Relaxed surfaces of Sc3Sn7 (Cmmm)

Miller indices refer to the conventional cell with roughly a = 4.3 Å, b = 26.0 Å, c = 4.3 Å. A slab's termination, or an adsorbate's site, needn't be the most stable one. Unless it was free, the lattice is the bulk crystal's, which may come from another functional.

A (010) slab with ScSn5 beyond the crystal's formula (4 Sc and 12 Sn atoms), relaxed in r2SCAN:
16
Lattice="4.2988 0 0 0 4.2972 0 0 0 32.794" pbc="T T F"
Sn 0 0 7.364
Sn 2.149 2.149 7.419
Sn 2.149 0 9.76
Sc 0 2.149 10.124
Sn 0 0 12.504
Sn 2.149 2.149 12.507
Sc 2.149 0 14.862
Sn 0 2.149 15.385
Sn 0 0 17.408
Sc 2.149 2.149 17.932
Sn 2.149 0 20.287
Sn 0 2.149 20.29
Sc 0 0 22.67
Sn 2.149 2.149 23.034
Sn 2.149 0 25.375
Sn 0 2.149 25.43

A (010) slab with Sc2Sn8 beyond the crystal's formula (8 Sc and 22 Sn atoms), relaxed in r2SCAN:
30
Lattice="4.2972 0 0 0 8.5975 0 0 0 32.794" pbc="T T F"
Sn 0 0 7.377
Sn 2.149 2.388 7.566
Sn 2.149 6.21 7.566
Sn 0 2.161 9.673
Sn 0 6.437 9.673
Sc 2.149 0 10.167
Sc 2.149 4.299 10.189
Sn 0 0 12.547
Sn 2.149 2.146 12.51
Sn 0 4.299 12.54
Sn 2.149 6.451 12.51
Sc 0 2.155 14.892
Sc 0 6.443 14.892
Sn 2.149 0 15.374
Sn 2.149 4.299 15.38
Sn 0 0 17.42
Sn 0 4.299 17.414
Sc 2.149 2.155 17.902
Sc 2.149 6.443 17.902
Sn 2.149 0 20.247
Sn 0 2.146 20.284
Sn 2.149 4.299 20.254
Sn 0 6.451 20.284
Sc 0 0 22.627
Sc 0 4.299 22.605
Sn 2.149 2.161 23.121
Sn 2.149 6.437 23.121
Sn 0 2.388 25.228
Sn 0 6.21 25.228
Sn 2.149 0 25.417

A (010) slab with Sc2Sn6 beyond the crystal's formula (8 Sc and 20 Sn atoms), relaxed in r2SCAN:
28
Lattice="4.2972 0 0 0 8.5975 0 0 0 32.794" pbc="T T F"
Sn 0 8.561 7.535
Sn 2.149 2.126 7.551
Sn 0 6.395 9.576
Sn 0 2.173 9.699
Sc 2.149 8.502 10.124
Sc 2.149 4.341 10.151
Sn 2.149 2.147 12.489
Sn 0 4.303 12.519
Sn 2.149 6.435 12.489
Sn 0 8.571 12.475
Sc 0 2.142 14.854
Sc 0 6.439 14.901
Sn 2.149 4.294 15.379
Sn 2.149 8.592 15.379
Sn 0 0.005 17.415
Sn 0 4.304 17.415
Sc 2.149 2.159 17.893
Sc 2.149 6.455 17.94
Sn 2.149 0.026 20.319
Sn 0 2.163 20.305
Sn 2.149 4.295 20.275
Sn 0 6.451 20.305
Sc 0 4.256 22.643
Sc 0 0.096 22.67
Sn 2.149 6.425 23.095
Sn 2.149 2.202 23.218
Sn 0 6.472 25.243
Sn 2.149 0.037 25.259
